Relaxed structures: Cd0.75Mg0.25S0.4375Se0.5625/Cd0.1875Mg0.8125Se on ZnTe(110)

Each layer is strained to the substrate's lattice, and an alloy is one quasirandom cell.

Bulk Cd0.75Mg0.25S0.4375Se0.5625, strained in its (110) plane (12 Cd, 4 Mg, 7 S and 9 Se atoms), relaxed in r2SCAN+rVV10:
32
Lattice="8.6083 0 0 0 12.174 0 0 0 8.2404" pbc="T T T"
S 6.428 4.505 1.037
Mg 4.415 5.974 1.029
S 6.472 10.671 1
Cd 8.589 12.15 1.034
Se 2.193 4.622 1.054
Cd 8.532 6.015 1.077
S 2.132 10.729 1.056
Cd 4.318 12.088 1.079
S 4.362 1.569 3.043
S 8.527 1.585 3.041
Mg 6.432 2.962 2.982
Se 4.318 7.596 3.023
Cd 2.101 9.093 3.035
Cd 6.513 9.107 3.032
Cd 2.147 2.894 3.065
S 8.602 7.631 3.061
Cd 4.326 0.052 5.096
Cd 8.58 0.126 5.149
Se 6.481 4.458 5.107
Se 2.131 4.552 5.141
Cd 8.581 6.104 5.109
Se 2.13 10.729 5.139
Cd 4.335 6.041 5.173
Se 6.475 10.674 5.167
Cd 2.096 2.95 7.248
Se 8.53 7.686 7.243
Se 4.383 1.587 7.252
S 8.538 1.583 7.26
Mg 6.541 3.061 7.27
Se 4.37 7.64 7.295
Cd 2.157 9.14 7.281
Mg 6.431 9.209 7.27

Bulk Cd0.1875Mg0.8125Se, strained in its (110) plane (Cd0.1875Mg0.8125Se), relaxed in r2SCAN+rVV10:
{"group": "P2", "cell": {"a": 8.291, "b": 12.174, "c": 8.608, "beta": 90.0}, "sites": [["Cd", "1a", 0, 0.001, 0], ["Cd", "1a", 0, 0.5037, 0], ["Cd", "1b", 0, 0.5022, 0.5], ["Mg", "1b", 0, 0.0001, 0.5], ["Mg", "1c", 0.5, 0.001, 0], ["Mg", "1c", 0.5, 0.5006, 0], ["Mg", "1d", 0.5, 0.0044, 0.5], ["Mg", "1d", 0.5, 0.5006, 0.5], ["Mg", "2e", 0.2507, 0.2505, 0.2499], ["Mg", "2e", 0.2507, 0.2504, 0.75], ["Mg", "2e", 0.2558, 0.7527, 0.7478], ["Mg", "2e", 0.2559, 0.7526, 0.2526], ["Se", "2e", 0, 0.1256, 0.2559], ["Se", "2e", 0, 0.6322, 0.2508], ["Se", "2e", 0.2523, 0.8752, 0.5001], ["Se", "2e", 0.2547, 0.3702, 0], ["Se", "2e", 0.2557, 0.37, 0.5], ["Se", "2e", 0.2571, 0.8698, 0.0002], ["Se", "2e", 0.4999, 0.6212, 0.7494], ["Se", "2e", 0.5, 0.1227, 0.2488]]}

A superlattice of the two layers (30 Cd, 34 Mg, 14 S and 50 Se atoms), relaxed in r2SCAN:
128
Lattice="8.6083 0 0 0 12.174 0 0 0 33.0637" pbc="T T T"
Se 2.199 4.573 0.927
S 6.407 4.506 1.021
Mg 4.39 5.974 0.967
Cd 8.537 5.999 1.002
S 6.466 10.644 0.951
S 2.147 10.653 0.955
Cd 4.311 12.082 0.999
Cd 8.606 12.099 1.018
S 4.38 1.545 2.978
S 8.54 1.556 3.007
Cd 2.16 2.883 2.976
Mg 6.454 2.942 2.954
Se 4.317 7.562 2.98
S 8.598 7.596 3.006
Cd 2.103 9.062 2.972
Cd 6.507 9.083 2.985
Cd 4.334 0.027 5.037
Cd 8.577 0.097 5.115
Se 6.486 4.415 5.086
Se 2.136 4.521 5.071
Cd 4.346 6.006 5.126
Cd 8.579 6.072 5.057
Se 6.477 10.634 5.137
Se 2.133 10.702 5.073
Se 4.375 1.553 7.205
S 8.536 1.558 7.222
Cd 2.094 2.936 7.193
Mg 6.53 3.011 7.248
Se 8.544 7.652 7.197
Cd 2.17 9.118 7.221
Mg 6.45 9.164 7.243
Se 4.38 7.607 7.251
S 6.418 4.471 9.242
Mg 4.406 5.94 9.221
S 6.475 10.639 9.202
S 2.137 10.7 9.245
Cd 8.593 12.124 9.236
Se 2.19 4.589 9.258
Cd 8.524 5.986 9.277
Cd 4.323 12.07 9.289
S 8.535 1.563 11.242
Mg 6.452 2.939 11.196
Se 4.317 7.556 11.218
Cd 2.1 9.058 11.222
Cd 6.506 9.08 11.24
S 4.381 1.545 11.265
Cd 2.16 2.875 11.285
S 8.595 7.594 11.272
Cd 4.329 0.036 13.332
Se 6.484 4.412 13.321
Cd 8.58 6.063 13.323
Se 2.128 10.717 13.312
Cd 8.575 0.103 13.351
Se 2.134 4.512 13.384
Cd 4.342 5.993 13.368
Se 6.475 10.645 13.385
Se 4.36 7.651 15.442
Se 8.555 7.664 15.447
Se 4.362 1.532 15.526
S 8.546 1.56 15.462
Cd 2.099 2.954 15.523
Mg 6.522 2.973 15.458
Cd 2.157 9.149 15.459
Mg 6.453 9.154 15.474
Cd 8.581 0.03 17.525
Se 6.466 4.486 17.544
Mg 4.314 0.008 17.589
Se 2.146 4.549 17.64
Cd 4.325 6.074 17.575
Cd 8.591 6.09 17.586
Se 2.188 10.712 17.613
Se 6.402 10.653 17.564
Se 4.305 1.559 19.657
Se 8.601 1.6 19.683
Mg 2.159 3.024 19.699
Mg 6.444 3.037 19.668
Se 4.303 7.696 19.693
Se 8.602 7.706 19.702
Mg 2.15 9.149 19.663
Mg 6.45 9.151 19.659
Mg 4.302 0.001 21.713
Se 2.153 4.625 21.722
Se 6.449 4.625 21.707
Mg 4.301 6.091 21.709
Mg 8.606 6.088 21.713
Se 2.15 10.717 21.716
Se 6.453 10.718 21.708
Mg 8.605 12.168 21.698
Se 8.604 1.602 23.71
Se 4.302 7.697 23.722
Se 8.605 7.705 23.723
Se 4.303 1.562 23.767
Mg 2.159 3.034 23.751
Mg 6.444 3.04 23.751
Mg 2.153 9.151 23.768
Mg 6.451 9.152 23.759
Mg 4.303 0.022 25.839
Cd 8.605 0.005 25.846
Se 2.151 4.526 25.838
Cd 8.605 6.099 25.849
Se 6.398 10.662 25.845
Se 6.454 4.519 25.857
Cd 4.304 6.101 25.854
Se 2.206 10.664 25.854
Se 4.302 1.563 27.908
Mg 2.16 3.037 27.927
Mg 2.154 9.16 27.945
Mg 6.451 9.156 27.935
Se 8.607 1.601 27.981
Mg 6.444 3.039 27.963
Se 4.302 7.705 27.979
Se 8.607 7.714 27.966
Se 2.152 4.638 29.945
Mg 4.306 -0.001 29.958
Se 6.453 4.636 30.002
Mg 4.303 6.107 29.993
Mg 8.606 6.104 29.978
Se 2.154 10.71 30.01
Se 6.452 10.713 29.99
Mg 8.604 12.167 29.991
Se 4.316 1.591 31.977
Se 8.591 1.604 32.002
Mg 2.151 3.022 31.959
Se 8.599 7.701 32.006
Mg 6.45 3.083 32.07
Se 4.318 7.654 32.06
Mg 2.165 9.144 32.077
Mg 6.446 9.16 32.056
